Relaxed structures from a DFT study of Mn at the Σ3 (111)[1-10] symmetric tilt grain boundary in fcc Cu

They can include metastable forms and reference structures, such as a clean host or a free molecule. Learned potentials proposed many of the starting structures, and made any amorphous part.

A periodic cell (Cu143Mn, net moment 4.3 μB), relaxed in r2SCAN with the first 12 atoms held:
144
Lattice="7.5851 -4.3793 0 7.5851 4.3793 0 0 0 24.7719" pbc="T T T"
Cu 5.057 -2.19 0
Cu 7.585 -2.19 0
Cu 10.113 -2.19 0
Cu 1.264 0 0
Cu 3.793 0 0
Cu 6.321 0 0
Cu 8.849 0 0
Cu 11.378 0 0
Cu 13.906 0 0
Cu 5.057 2.19 0
Cu 7.585 2.19 0
Cu 10.113 2.19 0
Cu 6.315 -2.916 2.066
Cu 8.843 -2.916 2.065
Cu 2.522 -0.727 2.065
Cu 5.05 -0.726 2.064
Cu 7.579 -0.726 2.066
Cu 10.107 -0.727 2.064
Cu 12.636 -0.726 2.066
Cu 3.787 1.464 2.065
Cu 6.315 1.464 2.066
Cu 8.843 1.463 2.066
Cu 11.371 1.463 2.065
Cu 7.58 3.654 2.064
Cu 7.573 -3.642 4.125
Cu 3.781 -1.454 4.125
Cu 6.306 -1.451 4.124
Cu 8.837 -1.453 4.125
Cu 11.367 -1.453 4.125
Cu 2.517 0.737 4.121
Cu 5.046 0.737 4.125
Cu 7.574 0.736 4.127
Cu 10.102 0.732 4.124
Cu 12.63 0.737 4.128
Cu 6.313 2.928 4.124
Cu 8.838 2.925 4.125
Cu 5.038 -2.179 6.191
Cu 7.561 -2.176 6.179
Cu 10.098 -2.181 6.182
Cu 1.249 0.009 6.182
Cu 3.777 0.009 6.181
Cu 6.303 0.011 6.191
Cu 8.833 0.005 6.191
Cu 11.363 0.005 6.191
Cu 13.894 0.011 6.191
Cu 5.05 2.203 6.18
Cu 7.573 2.2 6.191
Cu 10.098 2.189 6.18
Cu 8.815 -2.9 8.231
Cu 2.51 -0.736 8.231
Cu 3.789 1.479 8.231
Cu 6.295 -2.903 8.253
Cu 5.032 -0.715 8.257
Cu 7.558 -0.716 8.253
Cu 10.094 -0.727 8.257
Cu 12.631 -0.716 8.253
Cu 6.309 1.476 8.252
Cu 8.832 1.462 8.253
Cu 11.358 1.462 8.252
Cu 7.573 3.665 8.257
Cu 7.535 -3.635 10.322
Cu 3.782 -1.469 10.321
Cu 6.297 -1.446 10.322
Cu 8.812 -1.423 10.322
Cu 11.368 -1.423 10.322
Mn 2.505 0.744 10.326
Cu 5.06 0.744 10.321
Cu 7.562 0.744 10.321
Cu 10.09 0.743 10.322
Cu 12.618 0.744 10.321
Cu 6.298 2.933 10.322
Cu 8.813 2.91 10.322
Cu 5.035 -2.176 12.395
Cu 7.562 -2.176 12.393
Cu 10.084 -2.153 12.417
Cu 1.218 0.008 12.417
Cu 3.781 0.007 12.418
Cu 6.299 0.013 12.396
Cu 8.82 0.025 12.396
Cu 11.349 0.025 12.395
Cu 13.87 0.013 12.396
Cu 5.021 2.202 12.393
Cu 7.549 2.203 12.395
Cu 10.085 2.215 12.393
Cu 7.558 -3.634 14.47
Cu 3.771 -1.451 14.469
Cu 6.297 -1.446 14.461
Cu 8.823 -1.443 14.47
Cu 11.359 -1.443 14.469
Cu 2.506 0.743 14.467
Cu 5.039 0.746 14.47
Cu 7.563 0.743 14.463
Cu 10.091 0.742 14.461
Cu 12.619 0.744 14.463
Cu 6.3 2.934 14.461
Cu 8.826 2.928 14.469
Cu 6.302 -2.907 16.526
Cu 8.832 -2.909 16.526
Cu 2.511 -0.72 16.526
Cu 5.038 -0.719 16.525
Cu 7.565 -0.719 16.526
Cu 10.096 -0.72 16.526
Cu 12.627 -0.718 16.526
Cu 3.776 1.471 16.526
Cu 6.305 1.472 16.526
Cu 8.832 1.468 16.526
Cu 11.359 1.468 16.526
Cu 7.569 3.66 16.526
Cu 5.04 -2.18 18.587
Cu 7.57 -2.181 18.587
Cu 10.098 -2.181 18.587
Cu 1.249 0.009 18.587
Cu 3.777 0.009 18.587
Cu 6.305 0.009 18.587
Cu 8.834 0.008 18.587
Cu 11.362 0.008 18.587
Cu 13.891 0.009 18.587
Cu 5.042 2.199 18.586
Cu 7.57 2.199 18.587
Cu 10.098 2.198 18.586
Cu 7.574 -3.643 20.648
Cu 3.78 -1.453 20.648
Cu 6.309 -1.453 20.648
Cu 8.838 -1.453 20.648
Cu 11.366 -1.453 20.648
Cu 2.516 0.737 20.647
Cu 5.044 0.737 20.648
Cu 7.573 0.737 20.647
Cu 10.101 0.737 20.648
Cu 12.63 0.737 20.647
Cu 6.309 2.926 20.648
Cu 8.837 2.927 20.648
Cu 6.314 -2.916 22.707
Cu 8.843 -2.916 22.707
Cu 2.522 -0.726 22.707
Cu 5.05 -0.726 22.707
Cu 7.579 -0.726 22.707
Cu 10.107 -0.726 22.708
Cu 12.635 -0.726 22.707
Cu 3.786 1.464 22.707
Cu 6.314 1.463 22.707
Cu 8.842 1.464 22.707
Cu 11.371 1.464 22.707
Cu 7.579 3.653 22.707

A periodic cell (Cu143Mn, net moment 4.3 μB), relaxed in r2SCAN with the first 12 atoms held:
144
Lattice="7.5851 -4.3793 0 7.5851 4.3793 0 0 0 24.7719" pbc="T T T"
Cu 5.057 -2.19 0
Cu 7.585 -2.19 0
Cu 10.113 -2.19 0
Cu 1.264 0 0
Cu 3.793 0 0
Cu 6.321 0 0
Cu 8.849 0 0
Cu 11.378 0 0
Cu 13.906 0 0
Cu 5.057 2.19 0
Cu 7.585 2.19 0
Cu 10.113 2.19 0
Cu 6.315 -2.916 2.065
Cu 8.844 -2.916 2.065
Cu 2.522 -0.726 2.064
Cu 5.051 -0.726 2.066
Cu 7.58 -0.726 2.065
Cu 10.108 -0.726 2.065
Cu 12.636 -0.726 2.066
Cu 3.787 1.464 2.064
Cu 6.315 1.463 2.065
Cu 8.844 1.463 2.064
Cu 11.372 1.463 2.065
Cu 7.58 3.653 2.065
Cu 7.574 -3.642 4.124
Cu 3.781 -1.452 4.124
Cu 6.31 -1.453 4.125
Cu 8.838 -1.454 4.124
Cu 11.367 -1.453 4.126
Cu 2.518 0.737 4.124
Cu 5.046 0.737 4.125
Cu 7.574 0.736 4.126
Cu 10.102 0.736 4.125
Cu 12.631 0.737 4.125
Cu 6.311 2.927 4.124
Cu 8.838 2.926 4.124
Cu 5.038 -2.178 6.184
Cu 7.569 -2.181 6.185
Cu 10.1 -2.18 6.185
Cu 1.249 0.009 6.181
Cu 3.778 0.01 6.185
Cu 6.306 0.009 6.189
Cu 8.835 0.005 6.185
Cu 11.363 0.009 6.189
Cu 13.891 0.01 6.185
Cu 5.046 2.201 6.185
Cu 7.571 2.198 6.185
Cu 10.098 2.198 6.185
Cu 6.294 -2.903 8.24
Cu 8.831 -2.908 8.241
Cu 2.51 -0.719 8.241
Cu 3.783 1.476 8.241
Cu 8.831 1.462 8.241
Cu 7.567 3.661 8.241
Cu 5.035 -0.716 8.252
Cu 7.566 -0.723 8.252
Cu 10.096 -0.723 8.252
Cu 12.627 -0.716 8.252
Cu 6.306 1.473 8.252
Cu 11.355 1.473 8.252
Cu 7.547 -3.626 10.288
Cu 8.826 -1.457 10.319
Cu 3.76 -1.44 10.32
Cu 6.288 -1.442 10.311
Cu 11.364 -1.442 10.312
Cu 7.564 0.734 10.312
Cu 10.088 0.734 10.312
Cu 2.52 0.753 10.289
Cu 5.041 0.751 10.312
Cu 12.611 0.751 10.311
Cu 6.308 2.94 10.32
Cu 8.826 2.917 10.289
Cu 5.023 -2.169 12.387
Cu 7.536 -2.152 12.387
Cu 10.105 -2.152 12.387
Mn 1.236 0.018 12.386
Cu 3.791 0.026 12.386
Cu 6.292 0.018 12.386
Cu 8.821 0.012 12.386
Cu 11.349 0.018 12.386
Cu 13.85 0.026 12.387
Cu 5.033 2.21 12.387
Cu 7.549 2.18 12.387
Cu 10.092 2.18 12.386
Cu 7.547 -3.626 14.485
Cu 8.827 -1.457 14.454
Cu 3.76 -1.44 14.453
Cu 6.289 -1.442 14.461
Cu 11.365 -1.442 14.461
Cu 7.565 0.734 14.461
Cu 10.089 0.734 14.461
Cu 2.521 0.752 14.484
Cu 5.042 0.751 14.461
Cu 12.612 0.751 14.461
Cu 6.308 2.939 14.454
Cu 8.827 2.917 14.484
Cu 6.295 -2.903 16.533
Cu 8.832 -2.908 16.532
Cu 2.511 -0.719 16.531
Cu 5.035 -0.716 16.52
Cu 7.567 -0.724 16.52
Cu 10.096 -0.723 16.52
Cu 12.628 -0.716 16.52
Cu 3.783 1.476 16.532
Cu 6.307 1.473 16.52
Cu 8.831 1.461 16.532
Cu 11.356 1.473 16.52
Cu 7.568 3.66 16.532
Cu 5.038 -2.178 18.588
Cu 7.569 -2.18 18.587
Cu 10.1 -2.18 18.587
Cu 1.25 0.009 18.591
Cu 3.778 0.01 18.587
Cu 6.306 0.009 18.583
Cu 8.834 0.005 18.588
Cu 11.363 0.009 18.583
Cu 13.891 0.01 18.587
Cu 5.045 2.201 18.588
Cu 7.571 2.198 18.587
Cu 10.098 2.198 18.587
Cu 7.573 -3.642 20.649
Cu 3.78 -1.452 20.648
Cu 6.309 -1.453 20.647
Cu 8.838 -1.454 20.648
Cu 11.366 -1.453 20.647
Cu 2.517 0.738 20.649
Cu 5.045 0.737 20.647
Cu 7.573 0.736 20.647
Cu 10.101 0.737 20.647
Cu 12.63 0.737 20.647
Cu 6.31 2.927 20.648
Cu 8.837 2.926 20.649
Cu 6.314 -2.916 22.707
Cu 8.843 -2.916 22.708
Cu 2.521 -0.726 22.708
Cu 5.05 -0.726 22.707
Cu 7.579 -0.726 22.707
Cu 10.107 -0.726 22.707
Cu 12.635 -0.726 22.707
Cu 3.786 1.464 22.708
Cu 6.314 1.464 22.707
Cu 8.843 1.463 22.708
Cu 11.371 1.464 22.707
Cu 7.579 3.653 22.708

A slab (Cu143Mn, net moment 4.4 μB), relaxed in r2SCAN with the first 12 atoms held:
144
Lattice="7.5851 -4.3793 0 7.5851 4.3793 0 0 0 35.64" pbc="T T F"
Cu 5.057 -2.19 18.85
Cu 7.586 -2.19 18.85
Cu 10.114 -2.19 18.85
Cu 1.265 0 18.85
Cu 3.793 0 18.85
Cu 6.322 0 18.85
Cu 8.85 0 18.85
Cu 11.378 0 18.85
Cu 13.907 0 18.85
Cu 5.057 2.189 18.85
Cu 7.586 2.189 18.85
Cu 10.114 2.189 18.85
Cu 1.26 0.019 6.403
Cu 7.566 2.182 6.403
Cu 10.126 2.182 6.404
Cu 5.064 -2.196 6.463
Cu 7.582 -2.176 6.463
Cu 10.108 -2.177 6.464
Cu 3.781 -0.004 6.468
Cu 6.306 -0.004 6.464
Cu 8.846 0.01 6.467
Cu 11.385 -0.005 6.463
Cu 13.91 -0.003 6.466
Cu 5.043 2.183 6.463
Cu 7.569 -3.624 8.507
Cu 3.814 -1.462 8.508
Cu 6.316 -1.458 8.517
Cu 8.845 -1.456 8.512
Cu 11.373 -1.459 8.516
Cu 5.05 0.73 8.513
Cu 7.566 0.711 8.508
Cu 10.125 0.71 8.508
Cu 12.639 0.73 8.512
Cu 2.534 0.755 8.508
Cu 6.291 2.919 8.507
Mn 8.845 2.921 8.464
Cu 6.313 -2.918 10.579
Cu 8.848 -2.927 10.573
Cu 2.538 -0.725 10.59
Cu 5.061 -0.726 10.58
Cu 7.586 -0.737 10.58
Cu 10.111 -0.738 10.579
Cu 12.635 -0.726 10.579
Cu 8.848 1.447 10.59
Cu 3.797 1.461 10.58
Cu 6.325 1.462 10.573
Cu 11.371 1.462 10.572
Cu 7.573 3.655 10.589
Cu 5.051 -2.187 12.644
Cu 7.581 -2.192 12.644
Cu 10.11 -2.192 12.644
Cu 1.261 0 12.649
Cu 6.32 0.002 12.644
Cu 11.371 0.002 12.644
Cu 5.056 2.192 12.644
Cu 7.582 2.19 12.649
Cu 10.11 2.19 12.649
Cu 3.795 0.004 12.652
Cu 8.846 -0.006 12.652
Cu 13.897 0.004 12.652
Cu 7.581 -3.649 14.714
Cu 3.789 -1.459 14.714
Cu 6.317 -1.459 14.713
Cu 8.846 -1.462 14.716
Cu 11.374 -1.459 14.713
Cu 2.525 0.731 14.714
Cu 5.056 0.732 14.716
Cu 7.582 0.73 14.714
Cu 10.11 0.73 14.714
Cu 12.636 0.732 14.715
Cu 6.317 2.921 14.714
Cu 8.846 2.92 14.716
Cu 6.317 -2.918 16.779
Cu 8.846 -2.919 16.78
Cu 2.525 -0.728 16.779
Cu 5.053 -0.729 16.779
Cu 7.582 -0.729 16.779
Cu 10.11 -0.729 16.779
Cu 12.638 -0.728 16.779
Cu 3.789 1.461 16.778
Cu 6.318 1.462 16.78
Cu 8.846 1.461 16.779
Cu 11.373 1.462 16.779
Cu 7.581 3.651 16.779
Cu 6.323 -2.92 20.92
Cu 8.851 -2.92 20.921
Cu 2.53 -0.73 20.921
Cu 5.059 -0.731 20.921
Cu 7.587 -0.73 20.921
Cu 10.116 -0.73 20.921
Cu 12.644 -0.731 20.92
Cu 3.794 1.459 20.921
Cu 6.323 1.459 20.921
Cu 8.851 1.459 20.921
Cu 11.379 1.459 20.921
Cu 7.587 3.649 20.921
Cu 7.587 -3.65 22.986
Cu 3.795 -1.46 22.987
Cu 6.323 -1.461 22.987
Cu 8.852 -1.461 22.986
Cu 11.38 -1.461 22.987
Cu 2.531 0.729 22.987
Cu 5.059 0.729 22.986
Cu 7.588 0.729 22.987
Cu 10.116 0.729 22.987
Cu 12.644 0.729 22.986
Cu 6.323 2.919 22.987
Cu 8.852 2.919 22.987
Cu 5.059 -2.19 25.052
Cu 7.588 -2.19 25.053
Cu 10.116 -2.19 25.053
Cu 1.266 -0.001 25.052
Cu 3.795 0 25.053
Cu 6.323 -0.001 25.053
Cu 8.851 -0.001 25.052
Cu 11.38 0 25.052
Cu 13.908 0 25.052
Cu 5.059 2.189 25.053
Cu 7.587 2.189 25.052
Cu 10.116 2.189 25.052
Cu 6.321 -2.919 27.112
Cu 8.849 -2.919 27.112
Cu 2.528 -0.729 27.112
Cu 5.057 -0.729 27.112
Cu 7.585 -0.729 27.112
Cu 10.114 -0.729 27.112
Cu 12.642 -0.729 27.112
Cu 3.793 1.461 27.113
Cu 6.321 1.461 27.113
Cu 8.849 1.46 27.112
Cu 11.378 1.461 27.112
Cu 7.585 3.65 27.112
Cu 7.587 -3.65 29.155
Cu 3.795 -1.46 29.155
Cu 6.324 -1.46 29.155
Cu 8.852 -1.46 29.155
Cu 11.38 -1.46 29.155
Cu 2.531 0.729 29.155
Cu 5.059 0.729 29.155
Cu 7.588 0.73 29.155
Cu 10.116 0.729 29.154
Cu 12.644 0.729 29.155
Cu 6.323 2.919 29.155
Cu 8.852 2.919 29.154

A slab (Cu143Mn, net moment 4.6 μB), relaxed in r2SCAN with the first 12 atoms held:
144
Lattice="7.5851 -4.3793 0 7.5851 4.3793 0 0 0 35.64" pbc="T T F"
Cu 5.057 -2.19 18.85
Cu 7.586 -2.19 18.85
Cu 10.114 -2.19 18.85
Cu 1.265 0 18.85
Cu 3.793 0 18.85
Cu 6.322 0 18.85
Cu 8.85 0 18.85
Cu 11.378 0 18.85
Cu 13.907 0 18.85
Cu 5.057 2.189 18.85
Cu 7.586 2.189 18.85
Cu 10.114 2.189 18.85
Cu 5.054 -2.187 6.481
Cu 7.582 -2.187 6.48
Cu 10.111 -2.187 6.481
Cu 1.262 0.002 6.48
Cu 3.79 0.003 6.48
Cu 6.318 0.002 6.48
Cu 8.847 0.002 6.481
Cu 11.375 0.003 6.481
Cu 13.903 0.003 6.48
Cu 5.054 2.192 6.481
Cu 7.582 2.192 6.481
Cu 10.111 2.192 6.481
Cu 7.581 -3.646 8.522
Cu 3.788 -1.456 8.522
Cu 6.317 -1.457 8.522
Cu 8.845 -1.457 8.522
Cu 11.373 -1.457 8.522
Cu 2.524 0.733 8.522
Cu 5.053 0.733 8.522
Cu 7.581 0.733 8.522
Cu 10.109 0.733 8.522
Cu 12.638 0.733 8.522
Cu 6.317 2.923 8.522
Cu 8.845 2.923 8.522
Cu 6.32 -2.918 10.582
Cu 8.848 -2.918 10.582
Cu 2.527 -0.729 10.582
Cu 5.056 -0.729 10.582
Cu 7.584 -0.729 10.582
Cu 10.113 -0.729 10.582
Cu 12.641 -0.729 10.582
Cu 3.792 1.461 10.582
Cu 6.32 1.461 10.582
Cu 8.848 1.461 10.582
Cu 11.377 1.461 10.582
Cu 7.584 3.651 10.582
Cu 5.055 -2.188 12.647
Cu 7.583 -2.188 12.647
Cu 10.111 -2.188 12.647
Cu 1.262 0.002 12.647
Cu 3.791 0.002 12.647
Cu 6.319 0.002 12.647
Cu 8.847 0.002 12.647
Cu 11.376 0.002 12.647
Cu 13.904 0.002 12.647
Cu 5.055 2.191 12.647
Cu 7.583 2.192 12.648
Cu 10.111 2.191 12.647
Cu 7.582 -3.647 14.714
Cu 3.789 -1.457 14.714
Cu 6.318 -1.457 14.714
Cu 8.846 -1.457 14.714
Cu 11.375 -1.457 14.714
Cu 2.525 0.732 14.714
Cu 5.054 0.732 14.714
Cu 7.582 0.732 14.714
Cu 10.11 0.732 14.714
Cu 12.639 0.732 14.714
Cu 6.318 2.922 14.714
Cu 8.846 2.922 14.714
Cu 6.318 -2.917 16.779
Cu 8.846 -2.917 16.779
Cu 2.525 -0.728 16.779
Cu 5.054 -0.728 16.779
Cu 7.582 -0.728 16.779
Cu 10.11 -0.728 16.779
Cu 12.639 -0.728 16.779
Cu 3.789 1.462 16.779
Cu 6.317 1.462 16.779
Cu 8.846 1.462 16.779
Cu 11.374 1.462 16.779
Cu 7.582 3.652 16.779
Cu 6.323 -2.92 20.92
Cu 8.851 -2.92 20.921
Cu 2.53 -0.729 20.921
Cu 5.058 -0.73 20.919
Cu 7.588 -0.73 20.92
Cu 10.115 -0.73 20.92
Cu 12.643 -0.73 20.92
Cu 3.793 1.459 20.921
Cu 6.322 1.459 20.92
Cu 8.851 1.461 20.92
Cu 11.379 1.461 20.92
Cu 7.587 3.649 20.92
Cu 7.589 -3.65 22.986
Cu 3.794 -1.458 22.986
Cu 6.323 -1.46 22.983
Cu 8.852 -1.461 22.986
Cu 11.379 -1.461 22.986
Cu 2.53 0.73 22.99
Cu 5.057 0.73 22.986
Cu 7.587 0.73 22.983
Cu 10.116 0.73 22.983
Cu 12.644 0.73 22.983
Cu 6.323 2.92 22.983
Cu 8.852 2.921 22.986
Cu 5.059 -2.189 25.047
Cu 6.323 0.001 25.047
Cu 8.853 -0.002 25.048
Cu 11.382 -0.002 25.047
Cu 13.912 0.001 25.048
Cu 7.591 2.19 25.048
Cu 7.589 -2.19 25.05
Cu 10.117 -2.191 25.056
Cu 1.269 0 25.056
Cu 3.795 0 25.056
Cu 5.061 2.19 25.05
Cu 10.117 2.189 25.05
Cu 6.318 -2.914 27.105
Cu 8.854 -2.92 27.126
Cu 2.53 -0.725 27.127
Cu 5.055 -0.727 27.109
Cu 7.581 -0.727 27.105
Cu 10.115 -0.732 27.108
Cu 12.65 -0.727 27.104
Cu 3.792 1.46 27.126
Cu 6.328 1.466 27.104
Cu 8.853 1.455 27.104
Cu 11.378 1.455 27.104
Cu 7.59 3.653 27.109
Cu 7.553 -3.651 29.155
Cu 3.816 -1.49 29.154
Cu 6.326 -1.46 29.156
Cu 8.836 -1.428 29.154
Cu 11.398 -1.428 29.155
Cu 5.096 0.728 29.154
Cu 7.589 0.73 29.153
Cu 10.117 0.731 29.155
Cu 12.645 0.73 29.153
Cu 6.323 2.919 29.156
Cu 8.834 2.89 29.155
Mn 2.532 0.73 29.395
